Relaxed structures from a DFT study of the reaction CH2C(O)CHC(CH2)O* → CH2C(O)CHC(CH)O* + H* on Ru(0001) precovered with 3.9 O per nm²

They can include metastable forms and reference structures, such as a clean host or a free molecule. Learned potentials proposed many of the starting structures, and made any amorphous part.

A slab (O4Ru64), relaxed in rev-vdW-DF2 with the first 32 atoms held:
68
Lattice="10.8425 0 0 -5.4212 9.3898 0 0 0 22.5" pbc="T T F"
Ru 0 1.565 6
Ru 2.711 1.565 6
Ru 5.421 1.565 6
Ru 8.132 1.565 6
Ru -1.355 3.912 6
Ru 1.355 3.912 6
Ru 4.066 3.912 6
Ru 6.777 3.912 6
Ru -2.711 6.26 6
Ru 0 6.26 6
Ru 2.711 6.26 6
Ru 5.421 6.26 6
Ru -4.066 8.607 6
Ru -1.355 8.607 6
Ru 1.355 8.607 6
Ru 4.066 8.607 6
Ru 1.355 0.783 8.138
Ru 4.066 0.783 8.138
Ru 6.777 0.783 8.138
Ru 9.487 0.783 8.138
Ru 0 3.13 8.138
Ru 2.711 3.13 8.138
Ru 5.421 3.13 8.138
Ru 8.132 3.13 8.138
Ru -1.355 5.477 8.138
Ru 1.355 5.477 8.138
Ru 4.066 5.477 8.138
Ru 6.777 5.477 8.138
Ru -2.711 7.825 8.138
Ru 0 7.825 8.138
Ru 2.711 7.825 8.138
Ru 5.421 7.825 8.138
Ru 4.072 3.906 10.234
Ru 0.011 1.573 10.268
Ru 2.699 1.579 10.301
Ru 5.435 1.576 10.305
Ru 8.126 1.574 10.27
Ru -1.349 3.906 10.272
Ru 1.367 3.897 10.273
Ru 6.775 3.899 10.276
Ru -2.701 6.275 10.278
Ru -0.01 6.277 10.279
Ru 2.731 6.265 10.293
Ru 5.405 6.266 10.291
Ru -4.052 8.597 10.251
Ru -1.351 8.587 10.262
Ru 1.356 8.596 10.252
Ru 4.07 8.59 10.292
Ru 9.49 0.833 12.306
Ru 0.033 3.134 12.332
Ru 8.104 3.139 12.332
Ru -1.358 5.449 12.329
Ru 1.304 5.472 12.309
Ru 6.83 5.475 12.31
Ru 4.063 0.808 12.377
Ru 1.324 0.876 12.388
Ru 6.806 0.874 12.387
Ru 2.635 3.083 12.391
Ru 5.501 3.078 12.393
Ru 4.067 5.559 12.4
Ru -2.687 7.779 12.439
Ru -0.022 7.785 12.437
Ru 2.798 7.779 12.394
Ru 5.341 7.782 12.393
O 4.07 3.906 13.525
O -4.165 8.642 13.556
O 1.466 8.637 13.555
O -1.353 8.685 13.649
